Relaxed surfaces of MgAl2C4N8 (R-3m)

Miller indices refer to the conventional cell with roughly a = 6.3 Å, c = 14.5 Å. A slab's termination, or an adsorbate's site, needn't be the most stable one. Unless it was free, the lattice is the bulk crystal's, which may come from another functional.

A (12-32) slab (12 Al, 24 C, 6 Mg and 48 N atoms), relaxed in r2SCAN+rVV10 with the first 34 atoms held:
90
Lattice="8.8162 0 0 -3.9282 9.7008 0 0 0 27.1153" pbc="T T F"
N 7.331 1.991 11.42
N 5.397 6.906 11.485
N 1.486 1.069 11.739
N -0.597 5.871 11.843
Al 6.367 5.536 11.959
C 2.124 0.113 12.158
C 0.16 4.963 12.158
Al 2.769 4.391 12.356
N 0.917 4.056 12.472
N -1.166 8.858 12.576
N 3.739 3.021 12.83
N 1.806 7.936 12.895
Mg 0 2.076 13.157
C 4.408 2.076 13.157
C 2.444 6.926 13.157
N 3.082 5.916 13.419
N 5.077 1.131 13.484
N 6.054 4.994 13.738
N 7.899 0.096 13.842
Al 2.119 9.462 13.958
C 6.692 4.039 14.157
C 4.728 8.889 14.157
Al -1.479 8.316 14.355
N 5.485 7.981 14.471
N 7.331 3.083 14.575
N -0.509 6.946 14.829
N 1.486 2.161 14.894
C 2.124 1.151 15.156
C 0.16 6.001 15.156
Mg 4.568 6.001 15.156
N 2.762 0.141 15.418
N 0.829 5.057 15.483
N 1.806 8.92 15.737
N 3.651 4.021 15.841
N 4.729 7.524 7.269
C 5.054 6.512 7.806
N 5.638 2.582 8.017
C 6.454 1.754 8.241
Mg 4.754 9.203 8.278
N -0.316 4.482 8.435
N 5.429 5.452 8.371
N 7.281 0.863 8.6
C 0.385 3.544 8.724
N 1.111 2.605 8.958
Al -1.685 5.425 9.009
N -2.071 9.463 9.035
Mg 4.463 3.789 9.206
C -1.633 8.323 9.191
N -1.193 7.206 9.362
Al 1.945 1.408 9.92
N 3.734 1.849 10.016
N 1.794 6.697 10.117
Al 6.971 0.388 10.348
C 4.457 0.913 10.278
C 2.483 5.748 10.286
N 4.23 8.753 10.452
N 3.184 4.726 10.566
N 1.251 9.665 10.553
N 6.45 4.16 10.659
C 6.906 3.058 11.022
C 4.789 7.813 10.996
Mg 0.413 7.737 11.166
Al 1.785 3.685 15.987
C 4.383 3.102 16.167
C 2.492 8 16.18
Al 6.965 2.56 16.368
N 5.119 2.178 16.5
N 3.18 7.091 16.614
N 7.863 1.171 16.94
N 5.975 6.271 16.862
Mg 4.257 0.163 17.09
C 6.536 5.186 17.109
C -0.126 0.37 17.272
N 7.026 4.12 17.313
Al -2.251 7.848 17.49
N -3.22 9.269 17.622
N 1.493 3.047 17.677
N -0.536 8.032 17.936
C 2.278 2.265 18.137
C 0.327 7.204 18.292
Al 3.011 6.741 18.498
N 3.104 1.441 18.556
N 1.194 6.466 18.642
N 5.589 0.446 19.034
N 4.076 5.493 19.172
C 2.498 9.261 19.216
N 3.274 8.358 19.329
Al 4.634 1.867 19.391
C 4.476 4.462 19.634
N 4.935 3.429 20.119

A (10-10) slab (12 Al, 24 C, 6 Mg and 48 N atoms), relaxed in r2SCAN+rVV10 with the first 36 atoms held:
90
Lattice="6.3461 0 0 0 14.7056 0 0 0 25.407" pbc="T T F"
N 1.669 6.133 10.824
N 4.677 6.133 10.824
C 1.587 7.353 10.872
C 4.76 7.353 10.872
N 1.504 8.572 10.919
N 4.842 8.572 10.919
N 3.173 13.474 11.692
Al 0 0.496 11.788
Mg 0 4.902 11.788
Al 0 9.307 11.788
N 0 11.052 11.788
C 0 12.255 11.788
C 3.173 12.255 11.788
N 0 13.457 11.788
N 3.173 11.035 11.883
N 1.504 1.232 12.656
N 4.842 1.232 12.656
C 1.587 2.451 12.704
C 4.76 2.451 12.704
N 1.669 3.67 12.751
N 4.677 3.67 12.751
N 0 8.572 13.524
Mg 3.173 0 13.62
Al 3.173 4.405 13.62
N 3.173 6.15 13.62
C 0 7.353 13.62
C 3.173 7.353 13.62
N 3.173 8.556 13.62
Al 3.173 10.3 13.62
N 0 6.133 13.715
N 1.669 11.035 14.488
N 4.677 11.035 14.488
C 1.587 12.255 14.535
C 4.76 12.255 14.535
N 1.504 13.474 14.583
N 4.842 13.474 14.583
N 5.937 0.848 6.93
C 5.585 2.008 6.957
N 5.208 3.179 6.958
N 0.232 5.9 7.736
C 0.22 7.098 7.736
N 0.244 8.323 7.721
Al 5.379 4.559 8.033
N 3.744 5.557 8.311
C 3.57 6.823 8.297
N 3.335 7.976 8.443
Al 0.096 9.84 8.478
Mg 6.333 14.629 8.561
N 1.591 10.846 8.817
N 4.922 10.803 8.784
C 4.805 12.016 8.943
C 1.615 12.067 8.931
N 1.672 13.278 9.043
N 4.66 13.213 9.094
N 3.184 1.1 9.606
N 6.012 3.731 9.759
Mg 3.228 9.536 9.792
C 3.065 2.279 9.868
C 6.176 2.538 9.919
Al 3.18 14.086 9.9
Al 3.148 5.201 10.042
N 0.005 1.327 10.127
N 2.932 3.443 10.143
N 6.106 1.459 15.264
N 3.178 3.574 15.28
Al 6.321 14.406 15.365
C 3.003 2.364 15.488
C 6.238 2.623 15.539
Al 0.007 5.522 15.507
N 2.839 1.171 15.648
Mg 0.055 10.071 15.615
N 0.011 3.802 15.801
N 1.487 6.394 16.313
N 4.845 6.329 16.364
C 4.788 7.54 16.476
C 1.631 7.591 16.464
N 1.749 8.804 16.623
N 4.764 8.762 16.59
Mg 3.16 4.978 16.846
Al 3.269 9.767 16.929
N 0.162 11.632 16.964
C 0.397 12.784 17.11
N 0.571 14.05 17.096
Al 2.206 0.342 17.374
N 3.417 11.284 17.686
C 3.393 12.509 17.671
N 3.405 13.707 17.671
N 2.035 1.723 18.449
C 2.411 2.894 18.45
N 2.764 4.053 18.477

A (10-11) slab (8 Al, 16 C, 4 Mg and 32 N atoms), relaxed in r2SCAN+rVV10 with the first 24 atoms held:
60
Lattice="6.1198 0 0 -0.4609 10.8529 0 0 0 24.6162" pbc="T T F"
Mg 2.829 1.716 10.766
C 5.889 1.716 10.766
C 4.244 4.429 10.766
C 2.599 7.142 10.766
Mg 5.659 7.142 10.766
C 0.954 9.855 10.766
N 0.689 2.37 11.237
N 5.249 4.942 11.237
N 3.519 7.796 11.237
N 1.959 10.368 11.237
Al 0.238 3.855 12.308
Al 3.068 9.282 12.308
N 1.636 4.703 12.919
N 4.465 10.129 12.919
N 3.239 1.964 13.002
N -0.051 7.39 13.002
C 4.244 2.574 13.34
C 2.599 5.287 13.34
C 0.954 8 13.34
C 5.429 10.713 13.34
N 5.249 3.183 13.678
N 1.959 8.609 13.678
N 0.733 0.444 13.761
N 3.562 5.871 13.761
N 1.881 8.071 7.846
N 5.021 3.562 8.058
C 0.022 3.964 8.066
N 1.198 4.464 8.079
C 2.765 8.853 8.111
N 0.724 0.426 8.164
N 3.366 5.723 8.193
C 1.627 1.202 8.347
Al 3.055 3.789 8.442
C 4.48 6.22 8.382
Al 1.446 6.363 8.397
N 3.631 9.673 8.386
N 2.57 1.955 8.611
N 5.577 6.666 8.655
Al 5.033 10.475 9.057
N 4.975 1.036 10.347
N -0.071 9.364 10.338
N 3.268 3.825 10.386
N 1.617 6.572 10.354
Al 2.019 1.557 14.152
Al 4.981 6.669 14.376
N 2.772 0.288 15.527
N -0.193 5.566 15.566
N 4.484 8.168 15.569
N 1.202 2.409 15.721
Mg 5.42 3.619 15.674
Mg 2.349 8.522 15.694
Al 0.725 0.384 15.826
C 3.937 0.537 15.884
C 5.438 8.812 15.975
C 2.331 2.951 16.087
C 0.805 6.176 16.051
N 5.069 0.796 16.188
N 3.41 3.373 16.294
N 0.299 9.46 16.335
N 1.716 6.799 16.493

A (02-21) slab (16 Al, 32 C, 8 Mg and 64 N atoms), relaxed in r2SCAN+rVV10 with the first 58 atoms held:
120
Lattice="10.466 0 0 3.848 12.0948 0 0 0 25.1248" pbc="T T F"
Al 9.36 0.352 10.67
Al 11.284 6.399 10.67
N 1.491 2.855 10.894
N 3.415 8.903 10.894
N 6.724 2.942 11.035
N 7.636 5.808 11.035
N 2.452 5.88 10.991
N 8.648 8.989 11.035
N 4.376 11.927 10.991
N 9.56 11.856 11.035
C 2.617 2.497 11.212
C 7.85 2.497 11.212
C 3.578 5.521 11.212
C 8.811 5.521 11.212
C 4.54 8.545 11.212
C 9.773 8.545 11.212
C 5.502 11.568 11.212
C 10.735 11.568 11.212
N 8.975 2.053 11.389
N 4.705 5.163 11.433
N 9.987 5.234 11.389
N 10.899 8.1 11.389
N 6.629 11.21 11.433
N 11.911 11.281 11.389
N 3.742 2.139 11.529
N 5.666 8.187 11.529
Al 6.339 4.643 11.753
Al 8.263 10.69 11.753
Mg 10.466 3.33 12.562
Mg 12.39 9.377 12.562
Al 4.127 2.017 13.372
Al 6.051 8.064 13.372
N 6.724 4.52 13.595
N 8.648 10.568 13.595
N 0.479 1.426 13.736
N 5.761 1.497 13.692
N 1.491 4.607 13.736
N 2.403 7.473 13.736
N 7.685 7.544 13.692
N 3.415 10.654 13.736
C 1.655 1.139 13.913
C 6.888 1.139 13.913
C 2.617 4.162 13.913
C 7.85 4.162 13.913
C 3.578 7.186 13.913
C 8.811 7.186 13.913
C 4.54 10.21 13.913
C 9.773 10.21 13.913
N 8.014 0.78 14.134
N 2.83 0.851 14.09
N 3.742 3.718 14.09
N 9.938 6.827 14.134
N 4.754 6.898 14.09
N 5.666 9.765 14.09
N 8.975 3.804 14.231
N 10.899 9.852 14.231
Al 9.648 0.26 14.454
Al 11.572 6.308 14.454
N 10.033 10.173 7.294
C 11.064 9.781 7.817
Al 8.5 9.755 8.141
N 10.412 2.926 8.209
C 9.345 3.499 8.238
N 8.269 4.051 8.228
Mg 0.428 0.081 8.251
N 6.71 9.217 8.327
C 5.61 9.703 8.294
N 4.47 10.16 8.282
N 2.834 3.962 8.394
N 12.076 9.398 8.354
C 3.144 0.293 8.512
N 2.174 1.089 8.491
C 3.997 3.702 8.48
Al 6.602 4.471 8.509
C 4.983 6.749 8.506
N 3.965 7.364 8.463
N 8.863 7.912 8.511
N 7.893 11.597 8.524
N 6.77 1.025 8.562
N 5.185 3.361 8.583
N 6.096 6.192 8.575
C 7.899 0.696 8.652
C 9.845 7.186 8.674
N 9.091 0.34 8.865
N 10.768 6.438 8.91
Al 1.554 2.817 8.965
Al 3.173 8.934 8.979
Mg 7.212 7.606 9.845
Mg 5.375 1.603 9.903
Mg 7.015 11.104 15.222
Mg 5.178 5.101 15.28
Al 9.217 3.773 16.146
N 12.088 6.269 16.215
Al 10.836 9.89 16.16
N 9.917 0.272 16.26
C 2.545 5.521 16.45
N 6.294 6.515 16.55
N 7.205 9.346 16.542
C 4.491 12.011 16.473
C 5.398 0.319 16.613
N 4.497 1.11 16.601
N 3.527 4.795 16.614
C 7.407 5.958 16.619
Al 5.788 8.236 16.616
C 8.393 9.005 16.645
N 10.216 11.618 16.634
N 5.62 11.682 16.563
N 8.425 5.343 16.662
N 9.556 8.745 16.731
N 7.92 2.547 16.843
C 6.78 3.004 16.831
N 10.78 3.309 16.771
N 5.68 3.49 16.798
Mg 8.114 0.531 16.874
N 4.121 8.655 16.896
C 3.045 9.208 16.887
N 12.444 9.781 16.916
Al 3.89 2.952 16.984
C 1.326 2.926 17.308
N 2.357 2.534 17.831

A (11-20) slab (16 Al, 32 C, 8 Mg and 64 N atoms), relaxed in r2SCAN+rVV10:
120
Lattice="6.1198 0 0 -0.9218 17.6083 0 0 0 27.0122" pbc="T T F"
N 5.189 3.635 6.661
N 1.066 17.397 6.749
C 3.12 0.134 6.776
N 4.312 0.609 6.807
C -0.006 4.423 6.793
N 0.914 5.203 6.907
Al 4.15 2.366 7.258
Mg -0.842 17.468 7.492
N 2.583 2.652 8.15
C 1.528 2.147 8.446
Al 1.368 6.005 8.482
N 3.246 5.669 8.632
C 4.32 6.214 8.585
N 5.43 6.746 8.617
N 0.431 1.651 8.741
N 4.893 16.031 8.85
C 3.85 15.309 8.926
N 1.313 11.546 8.974
C 0.507 10.694 9.052
N 2.901 14.612 9.054
N -0.434 9.834 9.222
N 1.607 7.738 9.406
Al -0.179 8.093 9.746
N 1.022 4.815 9.934
C 2.454 8.54 9.862
C -0.038 4.252 10.115
Mg 2.153 13.068 10.107
N 4.053 0.755 10.187
C 3.094 0.011 10.282
Al 5.496 1.754 10.293
N 5.039 3.621 10.282
N 3.196 9.339 10.336
N 4.278 12.314 10.352
C 5.204 13.127 10.417
Al -0.206 15.809 10.381
N 1.202 16.914 10.383
Mg 3.067 4.419 10.482
N 0.007 13.917 10.486
Al 4.593 10.527 10.567
N 5.278 7.643 11.449
C 4.333 6.883 11.61
N 0.493 1.588 11.793
N 3.37 6.145 11.779
C 1.506 2.265 11.864
N -0.202 10.451 11.946
N 4.865 16.187 11.932
N 2.525 2.936 11.95
C 0.831 11.103 12.016
N 1.878 11.735 12.096
C 3.804 15.578 12.123
N 2.766 14.992 12.328
N 0.735 5.303 13.093
Al 2.137 6.37 13.217
N 1.683 8.214 13.209
C -0.217 4.587 13.299
C 2.628 8.977 13.339
Mg 0.05 0.112 13.447
N 3.576 9.746 13.448
Al 3.564 2.786 13.509
N 4.949 3.869 13.478
Al 3.103 11.59 13.504
N 4.488 12.673 13.535
N 4.037 0.942 13.564
Mg -0.411 8.917 13.565
C 3.089 0.173 13.674
C -0.677 13.391 13.713
Al 1.676 15.174 13.795
N 1.222 17.018 13.803
N 0.274 14.107 13.919
N 3.227 6.188 14.684
N 2.339 2.931 14.916
C 4.264 6.774 14.889
C 1.292 2.299 14.996
N 0.259 1.647 15.066
N 5.326 7.383 15.08
C 1.045 11.069 15.148
N 2.064 11.74 15.062
N 0.032 10.392 15.219
N 2.909 14.949 15.233
C 3.872 15.687 15.402
N 4.817 16.447 15.563
Al 5.054 1.722 16.446
N 0.467 5.113 16.526
Mg 2.606 13.224 16.531
C 5.665 4.323 16.596
Al 0.255 7.005 16.631
N 1.663 8.11 16.629
N 3.657 0.535 16.677
N 4.739 3.509 16.661
C 2.633 8.816 16.73
Al 5.035 10.558 16.719
N 4.578 12.425 16.73
N 3.592 9.559 16.825
Mg 2.614 4.264 16.905
C -0.499 13.056 16.897
N 0.561 13.619 17.078
C 1.994 17.344 17.15
Al -0.64 16.897 17.266
N 1.146 16.542 17.606
N 0.027 1.03 17.79
C 0.968 1.89 17.961
N 1.774 2.742 18.038
N 3.362 5.808 17.958
C 4.311 6.505 18.086
N 5.354 7.226 18.163
N -0.03 10.455 18.271
N 2.785 14.473 18.38
C 3.859 15.018 18.428
N 4.969 15.551 18.395
Al 0.907 14.81 18.531
C 1.067 10.951 18.566
N 2.123 11.456 18.862
Mg -0.381 8.664 19.521
Al 3.689 11.17 19.754
N 0.453 14.007 20.105
C 2.659 8.938 20.236
N 3.851 9.414 20.205
C -0.467 13.228 20.219
N 1.527 8.593 20.263
N 4.728 12.439 20.351
